Relaxed crystal structures

Tl2PbTe2 (R-3m), relaxed in r2SCAN+rVV10:
{"group": "R-3m", "cell": {"a": 4.679, "c": 27.248}, "sites": [["Pb", "3a", 0, 0, 0], ["Te", "6c", 0, 0, 0.3999], ["Tl", "6c", 0, 0, 0.204]]}

Tl2Te (R-3m), relaxed in r2SCAN+rVV10:
{"group": "R-3m", "cell": {"a": 4.545, "c": 18.405}, "sites": [["Te", "3a", 0, 0, 0], ["Tl", "6c", 0, 0, 0.2341]]}

Tl4PbTe3 (R-3m), relaxed in r2SCAN+rVV10:
{"group": "R-3m", "cell": {"a": 4.72, "c": 42.866}, "sites": [["Pb", "3a", 0, 0, 0], ["Tl", "6c", 0, 0, 0.1272], ["Tl", "6c", 0, 0, 0.2522], ["Te", "6c", 0, 0, 0.3752], ["Te", "3b", 0, 0, 0.5]]}

TlAgTe (R-3m), relaxed in r2SCAN+rVV10:
{"group": "R-3m", "cell": {"a": 4.655, "c": 28.229}, "sites": [["Tl", "6c", 0, 0, 0.1307], ["Ag", "6c", 0, 0, 0.3036], ["Te", "6c", 0, 0, 0.4037]]}

Ag2PbTe2 (P-3m1), relaxed in r2SCAN+rVV10:
{"group": "P-3m1", "cell": {"a": 4.588, "c": 7.701}, "sites": [["Pb", "1a", 0, 0, 0], ["Te", "2d", "1/3", "2/3", 0.2396], ["Ag", "2d", "1/3", "2/3", 0.6067]]}

TlAgPbTe2 (R-3m), relaxed in r2SCAN+rVV10:
{"group": "R-3m", "cell": {"a": 4.624, "c": 50.643}, "sites": [["Tl", "6c", 0, 0, 0.1872], ["Ag", "6c", 0, 0, 0.3498], ["Pb", "6c", 0, 0, 0.0754], ["Te", "6c", 0, 0, 0.294], ["Te", "6c", 0, 0, 0.4451]]}

Tl2PbTe2 (R-3m), relaxed in r2SCAN+rVV10:
{"group": "R-3m", "cell": {"a": 4.625, "c": 56.918}, "sites": [["Tl", "6c", 0, 0, 0.315], ["Tl", "6c", 0, 0, 0.1451], ["Pb", "6c", 0, 0, 0.4146], ["Te", "6c", 0, 0, 0.0489], ["Te", "6c", 0, 0, 0.2197]]}

Tl2PbTe2 (R-3m), relaxed in r2SCAN+rVV10:
{"group": "R-3m", "cell": {"a": 4.682, "c": 54.439}, "sites": [["Te", "3a", 0, 0, 0], ["Te", "6c", 0, 0, 0.0999], ["Pb", "6c", 0, 0, 0.2], ["Tl", "6c", 0, 0, 0.3019], ["Tl", "6c", 0, 0, 0.4018], ["Te", "3b", 0, 0, 0.5]]}

Tl2PbTe2 (R3m), relaxed in r2SCAN+rVV10:
{"group": "R3m", "cell": {"a": 4.61, "c": 28.567}, "sites": [["Tl", "3a", 0, 0, 0], ["Tl", "3a", 0, 0, 0.2097], ["Te", "3a", 0, 0, 0.413], ["Te", "3a", 0, 0, 0.5997], ["Pb", "3a", 0, 0, 0.8004]]}
